Relaxed structures: P6/mmm ZrB2(0001) on P42/nmc Nb4O5(100)

11 cells of ZrB2(0001) on 3 of Nb4O5(100), with [14-50] along [01-1]; the film is strained by +2.9% and −2.5% in the plane and +0.1% along its normal. The learned potential PET-MAD placed the film on the substrate, for up to three pairs of terminations. DFT then relaxed up to 6 Å on each side of the interface, with the rest of the substrate held and the rest of the film rigid, and the same atoms of each slab alone.

The interface (88 B, 48 Nb, 60 O and 44 Zr atoms), relaxed in r2SCAN+rVV10:
240
Lattice="4.8001 6.6448 0 -9.6003 6.6448 0 0 0 40.32" pbc="T T F"
O -0.077 1.556 7.174
O -4.874 5.09 7.169
O -0.074 5.09 7.169
O -4.877 8.201 7.174
O -0.077 8.201 7.174
O -4.874 11.735 7.169
Nb -0.965 3.324 7.5
Nb -5.766 9.969 7.5
Nb -0.965 9.969 7.5
O -2.398 1.931 7.642
O -2.397 4.71 7.647
O 2.403 4.71 7.647
O -7.199 8.576 7.642
O -2.398 8.576 7.642
O -2.397 11.355 7.647
Nb -6.179 6.645 7.772
Nb -1.379 6.645 7.772
Nb 3.421 6.645 7.772
Nb -3.769 5.304 8.991
Nb 1.031 5.304 8.991
Nb -8.569 7.984 8.991
Nb -3.769 7.984 8.991
Nb 1.032 7.984 8.991
Nb -3.769 11.949 8.991
O -4.766 3.32 9.117
O 0.034 3.32 9.117
O -4.766 9.965 9.117
Nb -6.186 6.647 10.385
Nb -1.386 6.647 10.385
Nb 3.414 6.647 10.385
O -2.393 1.884 10.468
O -2.393 4.763 10.469
O 2.407 4.763 10.469
O -7.194 8.529 10.468
O -2.393 8.529 10.468
O -2.393 11.408 10.469
O 0.012 1.435 10.928
O -4.789 5.211 10.927
O 0.011 5.211 10.927
O -4.788 8.079 10.928
O 0.012 8.079 10.928
O -4.789 11.856 10.927
Nb -1.008 3.323 11.064
Nb -5.808 9.968 11.064
Nb -1.008 9.968 11.064
Nb 1.415 1.964 12.363
Nb -3.385 4.681 12.363
Nb 1.415 4.681 12.363
O -7.2 6.645 12.363
O -2.4 6.645 12.363
O 2.4 6.645 12.363
Nb -3.385 8.609 12.363
Nb 1.416 8.609 12.363
Nb -3.385 11.325 12.363
Nb -0.985 3.322 13.721
Nb -5.785 9.967 13.721
Nb -0.985 9.967 13.721
O 0 1.418 13.78
O -4.8 5.227 13.78
O 0 5.227 13.78
O -4.8 8.062 13.78
O 0 8.062 13.78
O -4.8 11.872 13.78
O -2.386 1.901 14.228
O -2.407 4.723 14.267
O 2.408 4.743 14.289
Nb -6.228 6.643 14.316
Nb -1.434 6.612 14.313
Nb 3.377 6.657 14.306
O -7.185 8.549 14.252
O -2.394 8.525 14.256
O -2.395 11.388 14.264
Nb 1.023 8.045 15.65
Nb -3.832 5.219 15.695
Nb 1.021 5.272 15.739
Nb -3.815 7.998 15.662
Nb -8.552 8.073 15.703
O -0.112 9.953 15.745
Nb -3.808 11.966 15.663
O -0.033 3.353 15.778
O -4.876 9.997 15.785
O -2.235 2.073 16.879
Nb 3.459 6.791 17.035
O -2.359 8.539 16.996
O -2.368 11.332 17.022
O -2.432 4.589 17.104
O 2.506 4.817 17.139
Nb -6.109 6.645 17.055
Nb -1.461 6.552 17.075
O -7.122 8.673 17.083
O -0.019 8.062 17.442
O -4.834 5.126 17.612
O -0.037 5.148 17.634
O -4.773 8.085 17.605
O -4.759 11.947 17.551
O 0.08 1.551 17.658
Nb -0.96 3.308 17.737
Nb -1.001 9.915 17.748
Nb -5.673 9.999 17.701
O 1.983 6.897 18.386
O -7.463 6.712 18.478
O -2.828 6.508 18.552
Nb -3.223 8.447 18.933
Nb -3.275 11.493 18.898
Nb -3.433 4.448 19.108
Nb -7.959 8.6 19.187
Nb 2.329 5.114 19.254
Nb 0.405 7.641 19.355
B -0.107 2.715 20.65
B -1.795 3.404 20.598
B -5.308 11.148 20.632
B -3.136 2.223 20.747
B -5.345 4.614 20.743
B -0.11 9.473 20.735
B -6.593 9.908 20.697
B 0.32 0.908 20.806
B 1.203 3.896 20.774
B 3.831 6.318 20.757
B -0.95 6.407 20.835
B -6.179 8.148 20.804
B -1.42 8.223 20.827
B -7.061 5.133 20.944
B -2.235 5.2 20.884
B -4.034 5.798 20.901
B 0.759 5.779 20.863
B 2.112 6.945 20.923
B -7.516 6.973 20.895
B -4.436 7.577 20.911
B -3.544 10.49 20.865
B -3.123 8.737 21.07
Zr -1.385 1.541 22.547
Zr -3.554 3.947 22.545
Zr -0.521 4.54 22.589
Zr 2.529 5.147 22.581
Zr -5.766 6.374 22.592
Zr -2.691 6.949 22.633
Zr 0.358 7.581 22.602
Zr -7.964 8.779 22.567
Zr -4.896 9.359 22.625
Zr -1.82 10.006 22.65
Zr -4.035 12.377 22.558
B 0.343 0.919 24.349
B -0.087 2.736 24.349
B -1.829 3.335 24.344
B 3.839 6.367 24.342
B 1.218 3.939 24.358
B -5.315 4.556 24.359
B -7.072 5.152 24.373
B -2.263 5.15 24.364
B -4.013 5.751 24.369
B 0.794 5.762 24.354
B -0.951 6.352 24.36
B -7.512 6.966 24.355
B 2.1 6.96 24.361
B -4.451 7.571 24.372
B -6.208 8.168 24.36
B -1.385 8.177 24.372
B -3.143 8.772 24.371
B 1.669 8.782 24.354
B -0.076 9.382 24.362
B -6.639 9.987 24.358
B -3.577 10.598 24.363
B -5.33 11.191 24.352
Zr -1.395 1.528 26.127
Zr -3.577 3.944 26.127
Zr -0.522 4.548 26.127
Zr 2.532 5.152 26.127
Zr -5.759 6.361 26.127
Zr -2.704 6.965 26.127
Zr 0.35 7.569 26.127
Zr -7.941 8.777 26.127
Zr -4.886 9.381 26.127
Zr -1.831 9.985 26.127
Zr -4.013 12.401 26.127
B 0.349 0.918 27.903
B -0.085 2.742 27.903
B -1.833 3.334 27.903
B 1.222 3.939 27.903
B -5.321 4.554 27.903
B -7.069 5.147 27.903
B -2.267 5.158 27.903
B -4.015 5.751 27.903
B 0.788 5.762 27.903
B -0.96 6.355 27.903
B 3.842 6.366 27.903
B -7.503 6.971 27.903
B 2.095 6.959 27.903
B -4.449 7.575 27.903
B -6.197 8.167 27.903
B -1.394 8.179 27.903
B -3.142 8.771 27.903
B 1.661 8.783 27.903
B -0.087 9.375 27.903
B -6.631 9.991 27.903
B -3.576 10.595 27.903
B -5.324 11.187 27.903
Zr -1.397 1.527 29.659
Zr -3.579 3.943 29.659
Zr -0.524 4.547 29.659
Zr 2.531 5.151 29.659
Zr -5.76 6.359 29.659
Zr -2.706 6.964 29.659
Zr 0.349 7.568 29.659
Zr -7.942 8.776 29.659
Zr -4.888 9.38 29.659
Zr -1.833 9.984 29.659
Zr -4.015 12.4 29.659
B 0.349 0.919 31.466
B -0.089 2.737 31.466
B -1.833 3.335 31.466
B 1.222 3.939 31.466
B -5.325 4.549 31.466
B -7.069 5.147 31.466
B -2.271 5.153 31.466
B -4.014 5.752 31.466
B 0.784 5.757 31.466
B -0.96 6.356 31.466
B 3.838 6.361 31.466
B -7.507 6.965 31.466
B 2.095 6.96 31.466
B -4.453 7.569 31.466
B -6.196 8.168 31.466
B -1.398 8.174 31.466
B -3.142 8.772 31.466
B 1.657 8.778 31.466
B -0.087 9.376 31.466
B -6.635 9.986 31.466
B -3.58 10.59 31.466
B -5.324 11.188 31.466
Zr -1.397 1.528 33.168
Zr -3.579 3.944 33.168
Zr -0.525 4.548 33.168
Zr 2.53 5.152 33.168
Zr -5.761 6.361 33.168
Zr -2.707 6.965 33.168
Zr 0.348 7.569 33.168
Zr -7.943 8.777 33.168
Zr -4.888 9.381 33.168
Zr -1.834 9.985 33.168
Zr -4.016 12.401 33.168

The slab of P42/nmc Nb4O5(100) alone (48 Nb and 60 O atoms), relaxed in r2SCAN+rVV10:
108
Lattice="4.8001 6.6448 0 -9.6003 6.6448 0 0 0 25.92" pbc="T T F"
O -0.077 1.556 6.625
O -4.874 5.09 6.62
O -0.074 5.09 6.62
O -4.877 8.201 6.625
O -0.077 8.201 6.625
O -4.874 11.735 6.62
Nb -0.965 3.324 6.951
Nb -5.766 9.969 6.951
Nb -0.965 9.969 6.951
O -2.398 1.931 7.094
O -2.397 4.71 7.098
O 2.403 4.71 7.098
O -7.199 8.576 7.094
O -2.398 8.576 7.094
O -2.397 11.355 7.098
Nb -6.179 6.645 7.223
Nb -1.379 6.645 7.223
Nb 3.421 6.645 7.223
Nb -3.769 5.304 8.442
Nb 1.031 5.304 8.442
Nb -8.569 7.984 8.442
Nb -3.769 7.984 8.442
Nb 1.032 7.984 8.442
Nb -3.769 11.949 8.442
O -4.766 3.32 8.568
O 0.034 3.32 8.568
O -4.766 9.965 8.568
Nb -6.186 6.647 9.836
Nb -1.386 6.647 9.836
Nb 3.414 6.647 9.836
O -2.393 1.884 9.919
O -2.393 4.763 9.921
O 2.407 4.763 9.921
O -7.194 8.529 9.919
O -2.393 8.529 9.919
O -2.393 11.408 9.921
O 0.012 1.435 10.379
O -4.789 5.211 10.378
O 0.011 5.211 10.378
O -4.788 8.079 10.379
O 0.012 8.079 10.379
O -4.789 11.856 10.378
Nb -1.008 3.323 10.515
Nb -5.808 9.968 10.515
Nb -1.008 9.968 10.515
Nb 1.415 1.964 11.814
Nb -3.385 4.681 11.814
Nb 1.415 4.681 11.814
O -7.2 6.645 11.814
O -2.4 6.645 11.814
O 2.4 6.645 11.814
Nb -3.385 8.609 11.814
Nb 1.416 8.609 11.814
Nb -3.385 11.325 11.814
O 0 1.418 13.231
Nb -0.985 3.322 13.172
O -4.8 5.227 13.231
O 0 5.227 13.231
O -4.8 8.062 13.231
O 0 8.062 13.231
Nb -5.785 9.967 13.172
Nb -0.985 9.967 13.172
O -4.8 11.872 13.231
O -2.397 1.893 13.721
O -2.389 4.754 13.712
O 2.412 4.753 13.711
O -7.198 8.538 13.721
O -2.398 8.539 13.722
O -2.389 11.398 13.712
Nb -6.231 6.649 13.758
Nb -1.43 6.65 13.758
Nb 3.371 6.649 13.758
Nb -3.807 5.285 15.094
Nb 0.994 5.288 15.094
Nb -8.592 8.006 15.134
Nb -3.792 8.004 15.134
Nb 1.01 8.003 15.134
Nb -3.808 11.931 15.096
O -0.04 3.309 15.229
O -4.838 9.955 15.231
O -0.038 9.955 15.227
O -2.328 4.684 16.428
O 2.475 4.687 16.431
O -2.327 11.332 16.433
O -2.301 1.903 16.482
Nb -6.198 6.605 16.461
Nb -1.399 6.604 16.461
Nb 3.405 6.606 16.46
O -7.102 8.546 16.479
O -2.302 8.544 16.482
O -4.702 5.204 17.015
O 0.098 5.205 17.011
O -4.703 11.848 17.017
O -4.806 8.084 17.15
O -0.006 1.44 17.155
Nb -0.937 3.363 17.192
O -0.006 8.083 17.151
Nb -5.742 10.005 17.199
Nb -0.939 10.004 17.195
Nb -7.985 8.091 18.247
Nb -3.189 8.086 18.249
Nb 1.609 8.094 18.247
Nb -3.153 4.94 18.311
Nb 1.645 4.953 18.312
Nb -3.153 11.597 18.312
O -8.045 6.559 19.419
O -3.255 6.551 19.416
O 1.537 6.563 19.418

The strained slab of P6/mmm ZrB2(0001) alone (88 B and 44 Zr atoms), relaxed in r2SCAN+rVV10:
132
Lattice="4.8001 6.6448 0 -9.6003 6.6448 0 0 0 25.6" pbc="T T F"
B 0.288 0.8 6.649
B -0.107 2.669 6.649
B -1.894 3.217 6.649
B 1.161 3.821 6.649
B -5.343 4.481 6.649
B -7.13 5.029 6.649
B -2.289 5.085 6.649
B -4.076 5.633 6.649
B 0.766 5.689 6.649
B -1.021 6.237 6.649
B 3.82 6.293 6.649
B 2.034 6.841 6.649
B -7.525 6.897 6.649
B -4.471 7.501 6.649
B -6.257 8.049 6.649
B -1.416 8.105 6.649
B -3.203 8.653 6.649
B 1.638 8.709 6.649
B -0.148 9.257 6.649
B -6.653 9.918 6.649
B -3.598 10.522 6.649
B -5.385 11.07 6.649
Zr -1.437 1.432 8.287
Zr -3.619 3.849 8.287
Zr -0.564 4.453 8.287
Zr 2.491 5.057 8.287
Zr -5.801 6.265 8.287
Zr -2.746 6.869 8.287
Zr 0.309 7.473 8.287
Zr -7.982 8.681 8.287
Zr -4.928 9.285 8.287
Zr -1.873 9.889 8.287
Zr -4.055 12.306 8.287
B 0.307 0.824 10.097
B -0.126 2.646 10.097
B -1.874 3.24 10.097
B 1.18 3.844 10.097
B -5.363 4.458 10.097
B -7.111 5.052 10.097
B -2.308 5.062 10.097
B -4.056 5.656 10.097
B 0.746 5.666 10.097
B -1.002 6.26 10.097
B 3.801 6.27 10.097
B -7.545 6.874 10.097
B 2.053 6.864 10.097
B -4.49 7.478 10.097
B -6.238 8.072 10.097
B -1.435 8.082 10.097
B -3.184 8.676 10.097
B 1.619 8.686 10.097
B -0.129 9.28 10.097
B -6.672 9.894 10.097
B -3.617 10.498 10.097
B -5.365 11.093 10.097
Zr -1.437 1.433 11.873
Zr -3.619 3.849 11.873
Zr -0.564 4.453 11.873
Zr 2.491 5.057 11.873
Zr -5.801 6.265 11.873
Zr -2.746 6.869 11.873
Zr 0.309 7.473 11.873
Zr -7.982 8.681 11.873
Zr -4.928 9.285 11.873
Zr -1.873 9.889 11.873
Zr -4.055 12.306 11.873
B 0.307 0.823 13.649
B -0.127 2.647 13.649
B -1.875 3.239 13.649
B 1.18 3.843 13.649
B -5.363 4.459 13.649
B -7.111 5.051 13.649
B -2.309 5.063 13.649
B -4.056 5.655 13.649
B 0.746 5.667 13.649
B -1.002 6.259 13.649
B 3.801 6.271 13.649
B -7.545 6.875 13.649
B 2.053 6.863 13.649
B -4.491 7.479 13.649
B -6.238 8.072 13.649
B -1.436 8.083 13.649
B -3.184 8.676 13.649
B 1.619 8.687 13.649
B -0.129 9.28 13.649
B -6.672 9.895 13.649
B -3.618 10.499 13.649
B -5.365 11.092 13.649
Zr -1.438 1.431 15.405
Zr -3.62 3.848 15.405
Zr -0.566 4.452 15.405
Zr 2.489 5.056 15.405
Zr -5.802 6.264 15.405
Zr -2.748 6.868 15.405
Zr 0.307 7.472 15.405
Zr -7.984 8.68 15.405
Zr -4.93 9.284 15.405
Zr -1.875 9.888 15.405
Zr -4.057 12.305 15.405
B 0.307 0.824 17.212
B -0.131 2.641 17.212
B -1.875 3.24 17.212
B 1.18 3.844 17.212
B -5.367 4.454 17.212
B -7.111 5.052 17.212
B -2.313 5.058 17.212
B -4.056 5.656 17.212
B 0.742 5.662 17.212
B -1.002 6.26 17.212
B 3.797 6.266 17.212
B -7.549 6.87 17.212
B 2.053 6.864 17.212
B -4.495 7.474 17.212
B -6.238 8.072 17.212
B -1.44 8.078 17.212
B -3.184 8.676 17.212
B 1.615 8.682 17.212
B -0.129 9.28 17.212
B -6.676 9.89 17.212
B -3.622 10.494 17.212
B -5.365 11.093 17.212
Zr -1.439 1.433 18.914
Zr -3.621 3.849 18.914
Zr -0.566 4.453 18.914
Zr 2.488 5.057 18.914
Zr -5.803 6.265 18.914
Zr -2.748 6.869 18.914
Zr 0.306 7.473 18.914
Zr -7.985 8.681 18.914
Zr -4.93 9.286 18.914
Zr -1.875 9.89 18.914
Zr -4.057 12.306 18.914

The interface (88 B, 48 Nb, 60 O and 44 Zr atoms), relaxed in r2SCAN+rVV10:
240
Lattice="4.8001 6.6448 0 -9.6003 6.6448 0 0 0 40.32" pbc="T T F"
O -0.077 1.556 7.015
O -4.874 5.09 7.01
O -0.074 5.09 7.01
O -4.877 8.201 7.015
O -0.077 8.201 7.015
O -4.874 11.735 7.01
Nb -0.965 3.324 7.341
Nb -5.766 9.969 7.341
Nb -0.965 9.969 7.341
O -2.398 1.931 7.483
O -2.397 4.71 7.488
O 2.403 4.71 7.488
O -7.199 8.576 7.483
O -2.398 8.576 7.483
O -2.397 11.355 7.488
Nb -6.179 6.645 7.613
Nb -1.379 6.645 7.613
Nb 3.421 6.645 7.613
Nb -3.769 5.304 8.832
Nb 1.031 5.304 8.832
Nb -8.569 7.984 8.832
Nb -3.769 7.984 8.832
Nb 1.032 7.984 8.832
Nb -3.769 11.949 8.832
O -4.766 3.32 8.958
O 0.034 3.32 8.958
O -4.766 9.965 8.958
Nb -6.186 6.647 10.226
Nb -1.386 6.647 10.226
Nb 3.414 6.647 10.226
O -2.393 1.884 10.309
O -2.393 4.763 10.31
O 2.407 4.763 10.31
O -7.194 8.529 10.309
O -2.393 8.529 10.309
O -2.393 11.408 10.31
O 0.012 1.435 10.769
O -4.789 5.211 10.768
O 0.011 5.211 10.768
O -4.788 8.079 10.769
O 0.012 8.079 10.769
O -4.789 11.856 10.768
Nb -1.008 3.323 10.905
Nb -5.808 9.968 10.905
Nb -1.008 9.968 10.905
Nb 1.415 1.964 12.204
Nb -3.385 4.681 12.204
Nb 1.415 4.681 12.204
O -7.2 6.645 12.204
O -2.4 6.645 12.204
O 2.4 6.645 12.204
Nb -3.385 8.609 12.204
Nb 1.416 8.609 12.204
Nb -3.385 11.325 12.204
O 0 1.418 13.621
Nb -0.985 3.322 13.562
O -4.8 5.227 13.621
O 0 5.227 13.621
O -4.8 8.062 13.621
O 0 8.062 13.621
Nb -5.785 9.967 13.562
Nb -0.985 9.967 13.562
O -4.8 11.872 13.621
O -2.391 1.907 14.101
O -2.405 4.739 14.092
O 2.41 4.752 14.098
Nb -1.412 6.638 14.107
O -7.21 8.547 14.129
O -2.4 8.541 14.091
O -2.409 11.382 14.127
Nb -6.24 6.641 14.189
Nb 3.409 6.655 14.162
Nb -3.802 5.288 15.509
Nb 1.019 5.291 15.507
Nb -3.814 7.987 15.48
Nb 1.024 7.989 15.517
Nb 0.976 1.376 15.574
O -0.061 3.322 15.606
O -4.887 9.95 15.591
O -0.052 9.977 15.554
Nb -3.83 11.919 15.566
O -2.326 4.741 16.846
Nb -6.275 6.622 16.85
Nb -1.37 6.623 16.765
O -2.299 8.53 16.788
O 2.514 4.793 16.887
Nb 3.466 6.671 16.852
O -2.337 1.883 17.003
O -7.197 8.519 17.046
O -2.406 11.397 17.029
O -0.003 8.067 17.33
O -4.858 5.206 17.42
O -0.022 5.2 17.382
O -4.878 8.056 17.384
O 0.019 1.429 17.517
Nb -0.943 9.95 17.512
O -4.783 11.86 17.47
Nb -0.918 3.316 17.642
Nb -5.723 9.97 17.597
Nb -3.31 8.121 18.559
Nb -3.332 4.785 18.685
Nb 1.475 5.187 18.671
Nb 1.347 2.513 18.774
Nb 1.275 8.728 18.761
Nb -3.475 10.774 18.791
O -1.958 6.608 18.86
O 2.92 6.368 19.666
O -6.603 6.545 19.934
Zr -1.791 6.509 20.946
Zr -0.569 0.985 21.02
Zr -0.888 9.531 20.993
Zr -4.891 5.943 21.098
Zr -7.002 8.254 21.145
Zr -6.166 11.293 21.078
Zr -2.645 3.461 21.195
Zr 0.368 4.018 21.159
Zr 1.301 7.043 21.188
Zr -3.973 8.993 21.214
Zr -3.038 12.006 21.206
B -4.407 4.087 22.844
B -0.059 5.878 22.848
B -0.495 7.71 22.822
B -2.215 8.301 22.837
B -2.223 1.647 22.875
B 0.823 2.256 22.879
B -0.909 2.837 22.87
B 2.134 3.46 22.87
B -6.137 4.674 22.863
B -1.359 4.693 22.868
B -3.091 5.291 22.858
B 1.708 5.269 22.869
B 3.02 6.469 22.878
B -8.353 7.111 22.873
B -3.511 7.093 22.85
B -5.272 7.691 22.876
B 0.813 8.901 22.863
B -5.727 9.524 22.874
B -2.645 10.122 22.873
B -4.422 10.734 22.893
B -4.85 12.537 22.857
B -6.576 6.502 22.953
Zr -2.663 3.471 24.65
Zr -1.785 6.493 24.649
Zr 1.259 7.092 24.647
Zr -0.914 9.507 24.644
Zr -0.482 1.049 24.653
Zr 0.392 4.072 24.653
Zr -4.832 5.885 24.652
Zr -7.029 8.309 24.661
Zr -3.964 8.909 24.653
Zr -6.154 11.323 24.654
Zr -3.099 11.928 24.659
B -2.223 1.664 26.416
B 0.832 2.268 26.416
B -0.916 2.86 26.415
B 2.138 3.464 26.415
B -4.405 4.08 26.416
B -6.153 4.672 26.415
B -1.35 4.684 26.416
B -3.098 5.276 26.415
B 1.704 5.288 26.416
B -0.044 5.88 26.415
B -6.587 6.496 26.416
B 3.011 6.485 26.415
B -8.335 7.089 26.415
B -3.532 7.1 26.416
B -5.28 7.693 26.415
B -0.477 7.704 26.416
B -2.225 8.297 26.415
B 0.829 8.901 26.415
B -5.714 9.517 26.416
B -2.659 10.121 26.416
B -4.407 10.713 26.415
B -4.841 12.537 26.416
Zr -0.478 1.054 28.192
Zr -2.66 3.47 28.192
Zr 0.394 4.074 28.192
Zr -4.842 5.886 28.192
Zr -1.788 6.49 28.192
Zr 1.267 7.094 28.192
Zr -7.024 8.302 28.192
Zr -3.97 8.906 28.192
Zr -0.915 9.511 28.192
Zr -6.151 11.323 28.192
Zr -3.097 11.927 28.192
B -2.223 1.662 29.956
B 0.832 2.266 29.956
B -0.917 2.86 29.955
B 2.138 3.464 29.955
B -4.405 4.078 29.956
B -6.154 4.672 29.955
B -1.35 4.682 29.956
B -3.099 5.276 29.955
B 1.704 5.287 29.956
B -0.044 5.88 29.955
B -6.587 6.495 29.956
B 3.01 6.484 29.955
B -8.335 7.088 29.955
B -3.532 7.099 29.956
B -5.281 7.692 29.955
B -0.478 7.703 29.956
B -2.226 8.296 29.955
B 0.829 8.901 29.955
B -5.714 9.515 29.956
B -2.659 10.119 29.956
B -4.408 10.713 29.955
B -4.841 12.535 29.956
Zr -0.479 1.052 31.742
Zr -2.661 3.468 31.742
Zr 0.394 4.072 31.742
Zr -4.843 5.885 31.742
Zr -1.788 6.489 31.742
Zr 1.266 7.093 31.742
Zr -7.025 8.301 31.742
Zr -3.97 8.905 31.742
Zr -0.915 9.509 31.742
Zr -6.152 11.321 31.742
Zr -3.097 11.925 31.742
B -2.218 1.667 33.378
B 0.837 2.271 33.378
B -0.92 2.853 33.374
B 2.135 3.457 33.374
B -4.4 4.083 33.378
B -6.157 4.665 33.374
B -1.345 4.687 33.378
B -3.102 5.269 33.374
B 1.709 5.291 33.378
B -0.047 5.873 33.374
B -6.582 6.499 33.378
B 3.007 6.477 33.374
B -8.338 7.081 33.374
B -3.527 7.103 33.378
B -5.284 7.685 33.374
B -0.473 7.707 33.378
B -2.229 8.289 33.374
B 0.825 8.893 33.374
B -5.709 9.52 33.378
B -2.655 10.124 33.378
B -4.411 10.706 33.374
B -4.836 12.54 33.378

The strained slab of P6/mmm ZrB2(0001) alone (88 B and 44 Zr atoms), relaxed in r2SCAN+rVV10:
132
Lattice="4.8001 6.6448 0 -9.6003 6.6448 0 0 0 25.6" pbc="T T F"
Zr -0.375 1.095 6.707
Zr -2.557 3.512 6.707
Zr 0.498 4.116 6.707
Zr -4.739 5.928 6.707
Zr -1.684 6.532 6.707
Zr 1.37 7.136 6.707
Zr -6.921 8.344 6.707
Zr -3.866 8.948 6.707
Zr -0.812 9.552 6.707
Zr -6.048 11.365 6.707
Zr -2.993 11.969 6.707
B -2.121 1.704 8.404
B 0.934 2.309 8.404
B -0.811 2.903 8.404
B 2.243 3.507 8.404
B -4.303 4.121 8.404
B -6.048 4.715 8.404
B -1.248 4.725 8.404
B -2.993 5.319 8.404
B 1.806 5.329 8.404
B 0.062 5.923 8.404
B -6.485 6.537 8.404
B 3.116 6.527 8.404
B -8.23 7.131 8.404
B -3.43 7.141 8.404
B -5.175 7.735 8.404
B -0.375 7.745 8.404
B -2.12 8.339 8.404
B 0.934 8.943 8.404
B -5.612 9.557 8.404
B -2.557 10.162 8.404
B -4.302 10.755 8.404
B -4.739 12.578 8.404
Zr -0.375 1.095 10.18
Zr -2.557 3.512 10.18
Zr 0.498 4.116 10.18
Zr -4.739 5.928 10.18
Zr -1.684 6.532 10.18
Zr 1.37 7.136 10.18
Zr -6.921 8.344 10.18
Zr -3.866 8.948 10.18
Zr -0.812 9.552 10.18
Zr -6.048 11.365 10.18
Zr -2.994 11.969 10.18
B -2.12 1.705 11.952
B 0.935 2.309 11.952
B -0.813 2.902 11.951
B 2.242 3.506 11.951
B -4.301 4.122 11.952
B -6.049 4.714 11.951
B -1.247 4.726 11.952
B -2.995 5.318 11.951
B 1.808 5.33 11.952
B 0.06 5.922 11.951
B -6.483 6.538 11.952
B 3.115 6.526 11.951
B -8.231 7.13 11.951
B -3.429 7.142 11.952
B -5.177 7.734 11.951
B -0.374 7.746 11.952
B -2.122 8.338 11.951
B 0.933 8.943 11.951
B -5.611 9.558 11.952
B -2.556 10.162 11.952
B -4.304 10.755 11.951
B -4.738 12.578 11.952
Zr -0.375 1.095 13.727
Zr -2.557 3.511 13.727
Zr 0.498 4.115 13.727
Zr -4.739 5.928 13.727
Zr -1.684 6.532 13.727
Zr 1.37 7.136 13.727
Zr -6.921 8.344 13.727
Zr -3.866 8.948 13.727
Zr -0.811 9.552 13.727
Zr -6.048 11.364 13.727
Zr -2.993 11.968 13.727
B -2.12 1.704 15.492
B 0.935 2.308 15.492
B -0.814 2.901 15.491
B 2.241 3.506 15.491
B -4.301 4.12 15.492
B -6.05 4.714 15.491
B -1.247 4.724 15.492
B -2.996 5.318 15.491
B 1.808 5.328 15.492
B 0.059 5.922 15.491
B -6.483 6.536 15.492
B 3.114 6.526 15.491
B -8.232 7.13 15.491
B -3.429 7.14 15.492
B -5.177 7.734 15.491
B -0.374 7.744 15.492
B -2.123 8.338 15.491
B 0.932 8.942 15.491
B -5.611 9.557 15.492
B -2.556 10.161 15.492
B -4.305 10.754 15.491
B -4.738 12.577 15.492
Zr -0.376 1.094 17.278
Zr -2.558 3.51 17.278
Zr 0.497 4.114 17.278
Zr -4.739 5.926 17.278
Zr -1.685 6.53 17.278
Zr 1.37 7.134 17.278
Zr -6.921 8.342 17.278
Zr -3.867 8.947 17.278
Zr -0.812 9.551 17.278
Zr -6.048 11.363 17.278
Zr -2.994 11.967 17.278
B -2.115 1.708 18.913
B 0.94 2.312 18.913
B -0.817 2.894 18.91
B 2.238 3.498 18.91
B -4.297 4.125 18.913
B -6.053 4.707 18.91
B -1.242 4.729 18.913
B -2.998 5.311 18.91
B 1.813 5.333 18.913
B 0.056 5.915 18.91
B -6.479 6.541 18.913
B 3.111 6.519 18.91
B -8.235 7.123 18.91
B -3.424 7.145 18.913
B -5.18 7.727 18.91
B -0.369 7.749 18.913
B -2.126 8.331 18.91
B 0.929 8.935 18.91
B -5.606 9.561 18.913
B -2.551 10.165 18.913
B -4.308 10.747 18.91
B -4.733 12.582 18.913
